Relaxed structures: Pm-3m RuAl(110) on F-43m VFeSb(110)

2 cells of RuAl(110) on 1 of VFeSb(110), with [1-10] along [1-10]; the film is strained by −3.7% and −3.7% in the plane and +2.7% along its normal. The learned potential PET-MAD placed the film on the substrate, for up to three pairs of terminations. DFT then relaxed up to 6 Å on each side of the interface, with the rest of the substrate held and the rest of the film rigid, and the same atoms of each slab alone.

The interface (12 Al, 11 Fe, 12 Ru, 11 Sb and 11 V atoms), relaxed in r2SCAN+rVV10:
57
Lattice="4.0576 0 0 0 5.7383 0 0 0 48" pbc="T T F"
Sb 4.057 2.68 7.306
Fe 2.029 4.205 7.732
V 4.056 5.588 7.73
V 2.029 2.849 9.431
Fe 4.056 1.352 9.511
Sb 2.027 5.712 9.642
Sb 4.056 2.826 11.531
Fe 2.026 4.268 11.644
V 0.001 5.696 11.627
Sb 2.029 0 13.607
Fe 0 1.435 13.607
V 2.029 2.869 13.607
V 0 0 15.636
Sb 0 2.869 15.636
Fe 2.029 4.304 15.636
Sb 2.029 0 17.664
Fe 0 1.435 17.664
V 2.029 2.869 17.664
V 0 0 19.693
Sb 0 2.869 19.693
Fe 2.029 4.304 19.693
Sb 2.029 0 21.722
Fe 0 1.435 21.722
V 2.029 2.869 21.722
Sb 0 2.883 23.729
V 0 0.01 23.758
Fe 2.029 4.305 23.762
Fe 0.001 1.424 25.721
V 2.029 2.863 25.754
Sb 2.029 5.721 25.807
Sb 0.001 2.817 27.72
V 0.001 5.719 27.846
Fe 2.029 4.34 27.872
Ru 0.001 1.378 29.946
Ru 0.001 4.251 29.938
Al 2.03 5.713 29.924
Al 2.03 2.829 30.035
Ru 2.03 1.372 32.123
Ru 2.03 4.271 32.122
Al 0.001 5.678 32.136
Al 0.001 2.833 32.169
Ru 0.001 1.388 34.295
Al 2.03 2.82 34.284
Ru 0.001 4.262 34.301
Al 2.03 5.697 34.295
Al 0 2.825 36.447
Al 0 5.694 36.447
Ru 2.03 1.391 36.461
Ru 2.03 4.26 36.461
Ru 0.001 1.391 38.592
Al 2.03 2.825 38.61
Ru 0.001 4.26 38.592
Al 2.03 5.694 38.61
Al 0 2.826 40.73
Al 0 5.695 40.73
Ru 2.028 1.392 40.752
Ru 2.028 4.261 40.752

The slab of F-43m VFeSb(110) alone (11 Fe, 11 Sb and 11 V atoms), relaxed in r2SCAN+rVV10:
33
Lattice="4.0576 0 0 0 5.7383 0 0 0 34.56" pbc="T T F"
Sb 4.057 2.68 6.919
Fe 2.029 4.205 7.345
V 4.056 5.588 7.343
V 2.029 2.849 9.044
Fe 4.056 1.352 9.124
Sb 2.027 5.712 9.256
Sb 4.056 2.826 11.144
V 0.001 5.696 11.24
Fe 2.026 4.268 11.258
Sb 2.029 0 13.22
Fe 0 1.435 13.22
V 2.029 2.869 13.22
V 0 0 15.249
Sb 0 2.869 15.249
Fe 2.029 4.304 15.249
Sb 2.029 0 17.278
Fe 0 1.435 17.278
V 2.029 2.869 17.278
V 0 0 19.307
Sb 0 2.869 19.307
Fe 2.029 4.304 19.307
Sb 2.029 0 21.335
Fe 0 1.435 21.335
V 2.029 2.869 21.335
Fe 2.029 4.297 23.328
V 0 5.714 23.327
Sb 0 2.843 23.404
Sb 2.029 0.025 25.305
Fe 0 1.381 25.461
V 2.029 2.925 25.499
Fe 2.03 4.223 27.224
V 0 5.654 27.206
Sb 0.001 2.68 27.67

The strained slab of Pm-3m RuAl(110) alone (12 Al and 12 Ru atoms), relaxed in r2SCAN+rVV10:
24
Lattice="4.0576 0 0 0 5.7383 0 0 0 24" pbc="T T F"
Ru 0.002 1.368 6.621
Al 2.03 2.803 6.627
Ru 0.002 4.237 6.621
Al 2.03 5.672 6.627
Ru 2.03 1.368 8.769
Al 0.001 2.803 8.775
Ru 2.03 4.237 8.77
Al 0.001 5.672 8.775
Ru 0.001 1.368 10.915
Al 2.03 2.803 10.919
Ru 0.001 4.237 10.915
Al 2.03 5.672 10.919
Ru 2.029 1.368 13.083
Al 4.057 2.802 13.07
Ru 2.029 4.237 13.083
Al 4.057 5.671 13.07
Ru 0 1.368 15.214
Al 2.03 2.802 15.232
Ru 0 4.237 15.214
Al 2.03 5.671 15.232
Ru 2.027 1.369 17.374
Al 4.057 2.803 17.352
Ru 2.027 4.238 17.374
Al 4.057 5.672 17.352
